Relaxed structures from a DFT study of gaseous SnMe2(NH2); name: amidodimethyltin

They can include metastable forms and fragments. An ion may have rearranged or come apart. Learned potentials proposed many of the starting structures.

The neutral form of SnMe2(NH2) (2 C, 8 H, 1 N and 1 Sn atoms, doublet), relaxed in ωB97X-D3(BJ):
12
pbc="F F F"
Sn 0.023 -0.699 -0.433
C 0.208 -0.88 1.707
H -0.496 -1.616 2.095
H 1.22 -1.179 1.98
H -0.013 0.095 2.148
C 1.261 0.918 -1.139
H 0.995 1.817 -0.578
H 1.096 1.096 -2.202
H 2.316 0.691 -0.978
N -1.87 0.024 -0.678
H -2.615 -0.549 -0.301
H -2.125 0.281 -1.623

The cation of SnMe2(NH2) (2 C, 8 H, 1 N and 1 Sn atoms, charge +1, singlet), relaxed in ωB97X-D3(BJ):
12
pbc="F F F"
Sn -0.069 -0.018 -0.037
C 0.143 -0.865 1.87
H -0.707 -1.516 2.071
H 1.073 -1.431 1.914
H 0.178 -0.061 2.607
C 1.285 1.065 -1.218
H 1.475 2.029 -0.743
H 0.858 1.215 -2.208
H 2.222 0.512 -1.288
N -1.815 -0.264 -0.836
H -2.571 -0.762 -0.389
H -2.072 0.096 -1.743

The anion of SnMe2(NH2) (2 C, 8 H, 1 N and 1 Sn atoms, charge -1, singlet), relaxed in ωB97X-D3(BJ):
12
pbc="F F F"
Sn 0.104 -0.994 -0.769
C 0.157 -0.881 1.465
H -0.526 -1.611 1.915
H 1.167 -1.08 1.846
H -0.142 0.123 1.794
C 1.245 0.901 -0.972
H 0.755 1.687 -0.386
H 1.29 1.224 -2.017
H 2.271 0.78 -0.603
N -1.786 -0.019 -1.008
H -1.996 0.569 -0.205
H -2.538 -0.699 -1.059
